Relaxed crystal structures

AgZn2AlO4 (I-42m), relaxed in r2SCANh:
{"group": "I-42m", "cell": {"a": 4.809, "c": 8.331}, "sites": [["Ag", "2a", 0, 0, 0], ["Zn", "4d", 0, 0.5, 0.25], ["Al", "2b", 0, 0, 0.5], ["O", "8i", 0.2024, 0.2024, 0.368]]}

Ag8Zn15Al8SnO32 (I-4), relaxed in r2SCANh:
{"group": "I-4", "cell": {"a": 9.651, "c": 16.813}, "sites": [["Ag", "8g", 0.0012, 0.2521, 0.6248], ["Ag", "8g", 0.0008, 0.2527, 0.1245], ["Zn", "2a", 0, 0, 0], ["Zn", "2b", 0, 0, 0.5], ["Zn", "2c", 0, 0.5, 0.25], ["Zn", "4e", 0, 0, 0.2515], ["Zn", "4f", 0, 0.5, 0.5016], ["Zn", "8g", 0.2428, 0.2565, 0.2477], ["Zn", "8g", 0.2495, 0.2503, 0.5003], ["Al", "8g", 0.0008, 0.2501, 0.3767], ["Al", "8g", 0.0023, 0.2417, 0.8775], ["Sn", "2d", 0, 0.5, 0.75], ["O", "8g", 0.098, 0.3529, 0.3101], ["O", "8g", 0.0988, 0.6516, 0.9402], ["O", "8g", 0.0999, 0.6491, 0.4425], ["O", "8g", 0.1003, 0.8512, 0.3112], ["O", "8g", 0.1006, 0.853, 0.8095], ["O", "8g", 0.1022, 0.1483, 0.4415], ["O", "8g", 0.1037, 0.1444, 0.9433], ["O", "8g", 0.1154, 0.3348, 0.8144]]}

LuAg8Zn16Al7O32 (I-42m), relaxed in r2SCANh:
{"group": "I-42m", "cell": {"a": 9.61, "c": 16.996}, "sites": [["Ag", "4d", 0, 0.5, 0.25], ["Ag", "4e", 0, 0, 0.2488], ["Ag", "8i", 0.2493, 0.2493, 0.0035], ["Lu", "2a", 0, 0, 0], ["Zn", "16j", 0.0004, 0.2476, 0.6249], ["Zn", "16j", 0.0017, 0.2585, 0.8698], ["Al", "2b", 0, 0, 0.5], ["Al", "4c", 0, 0.5, 0], ["Al", "8i", 0.2485, 0.2485, 0.2488], ["O", "8i", 0.1014, 0.1014, 0.435], ["O", "8i", 0.1161, 0.1161, 0.9216], ["O", "8i", 0.149, 0.149, 0.1824], ["O", "8i", 0.1487, 0.1487, 0.6849], ["O", "16j", 0.0998, 0.3991, 0.5664], ["O", "16j", 0.1431, 0.3468, 0.3128]]}

Ag8Zn16GaAl7O32 (I-42m), relaxed in r2SCANh:
{"group": "I-42m", "cell": {"a": 9.624, "c": 16.721}, "sites": [["Ag", "4d", 0, 0.5, 0.25], ["Ag", "4e", 0, 0, 0.249], ["Ag", "8i", 0.2493, 0.2493, 0.4989], ["Zn", "16j", 0, 0.2493, 0.3749], ["Zn", "16j", 0.0004, 0.2521, 0.8738], ["Ga", "2a", 0, 0, 0], ["Al", "2b", 0, 0, 0.5], ["Al", "4c", 0, 0.5, 0], ["Al", "8i", 0.25, 0.25, 0.2501], ["O", "8i", 0.101, 0.101, 0.566], ["O", "8i", 0.105, 0.105, 0.0692], ["O", "8i", 0.1485, 0.1485, 0.3156], ["O", "8i", 0.1493, 0.1493, 0.8162], ["O", "16j", 0.1006, 0.3987, 0.4339], ["O", "16j", 0.1478, 0.3505, 0.6845]]}

Ag8Zn16Al7BO32 (I-42m), relaxed in r2SCANh:
{"group": "I-42m", "cell": {"a": 9.616, "c": 16.335}, "sites": [["Ag", "4d", 0, 0.5, 0.25], ["Ag", "4e", 0, 0, 0.2498], ["Ag", "8i", 0.2465, 0.2465, 0.4959], ["Zn", "16j", 0.0009, 0.2519, 0.875], ["Zn", "16j", 0.0022, 0.2421, 0.6197], ["Al", "2a", 0, 0, 0], ["Al", "4c", 0, 0.5, 0], ["Al", "8i", 0.2483, 0.2483, 0.2511], ["B", "2b", 0, 0, 0.5], ["O", "8i", 0.0879, 0.0879, 0.4449], ["O", "8i", 0.1021, 0.1021, 0.9339], ["O", "8i", 0.1485, 0.1485, 0.1828], ["O", "8i", 0.149, 0.149, 0.6851], ["O", "16j", 0.1019, 0.3974, 0.5655], ["O", "16j", 0.1447, 0.3464, 0.3188]]}

CaAg8Zn15Al8O32 (I-4), relaxed in r2SCANh:
{"group": "I-4", "cell": {"a": 9.658, "c": 16.731}, "sites": [["Ag", "8g", 0.0002, 0.2528, 0.1262], ["Ag", "8g", 0.0016, 0.7512, 0.6243], ["Ca", "2a", 0, 0, 0], ["Zn", "2b", 0, 0, 0.5], ["Zn", "2c", 0, 0.5, 0.25], ["Zn", "2d", 0, 0.5, 0.75], ["Zn", "4e", 0, 0, 0.2479], ["Zn", "4f", 0, 0.5, 0.0018], ["Zn", "8g", 0.244, 0.7546, 0.5011], ["Zn", "8g", 0.2479, 0.2489, 0.7514], ["Al", "8g", 0.0001, 0.2485, 0.3732], ["Al", "8g", 0.0055, 0.7429, 0.8734], ["O", "8g", 0.0982, 0.1499, 0.8118], ["O", "8g", 0.0983, 0.8531, 0.4399], ["O", "8g", 0.0988, 0.3522, 0.941], ["O", "8g", 0.1012, 0.1478, 0.3074], ["O", "8g", 0.1005, 0.3502, 0.439], ["O", "8g", 0.1005, 0.651, 0.3071], ["O", "8g", 0.1044, 0.6443, 0.8064], ["O", "8g", 0.1168, 0.8374, 0.9351]]}

LiAg7Zn16Al8O32 (I-42m), relaxed in r2SCANh:
{"group": "I-42m", "cell": {"a": 9.535, "c": 16.756}, "sites": [["Li", "2a", 0, 0, 0], ["Ag", "2b", 0, 0, 0.5], ["Ag", "4c", 0, 0.5, 0], ["Ag", "8i", 0.2488, 0.2488, 0.251], ["Zn", "16j", 0.0008, 0.2516, 0.6239], ["Zn", "16j", 0.002, 0.2462, 0.1238], ["Al", "4d", 0, 0.5, 0.25], ["Al", "4e", 0, 0, 0.2517], ["Al", "8i", 0.2448, 0.2448, 0.999], ["O", "8i", 0.101, 0.101, 0.3182], ["O", "8i", 0.101, 0.101, 0.8148], ["O", "8i", 0.1348, 0.1348, 0.0569], ["O", "8i", 0.1536, 0.1536, 0.5654], ["O", "16j", 0.1002, 0.3966, 0.1838], ["O", "16j", 0.1471, 0.3506, 0.9335]]}

Ag8MgZn15Al8O32 (I-4), relaxed in r2SCANh:
{"group": "I-4", "cell": {"a": 9.614, "c": 16.684}, "sites": [["Ag", "8g", 0.0002, 0.2497, 0.3754], ["Ag", "8g", 0.0013, 0.7498, 0.8748], ["Mg", "2a", 0, 0, 0], ["Zn", "2b", 0, 0, 0.5], ["Zn", "2c", 0, 0.5, 0.25], ["Zn", "2d", 0, 0.5, 0.75], ["Zn", "4e", 0, 0, 0.2497], ["Zn", "4f", 0, 0.5, 0.5003], ["Zn", "8g", 0.2496, 0.2497, 0.0003], ["Zn", "8g", 0.2496, 0.7501, 0.2497], ["Al", "8g", 0.0003, 0.7501, 0.6251], ["Al", "8g", 0.0007, 0.2506, 0.125], ["O", "8g", 0.1004, 0.1485, 0.059], ["O", "8g", 0.101, 0.1491, 0.5589], ["O", "8g", 0.1009, 0.3508, 0.6912], ["O", "8g", 0.101, 0.6486, 0.0589], ["O", "8g", 0.101, 0.8511, 0.1906], ["O", "8g", 0.1012, 0.8514, 0.6911], ["O", "8g", 0.1016, 0.3516, 0.1911], ["O", "8g", 0.1017, 0.6487, 0.5593]]}
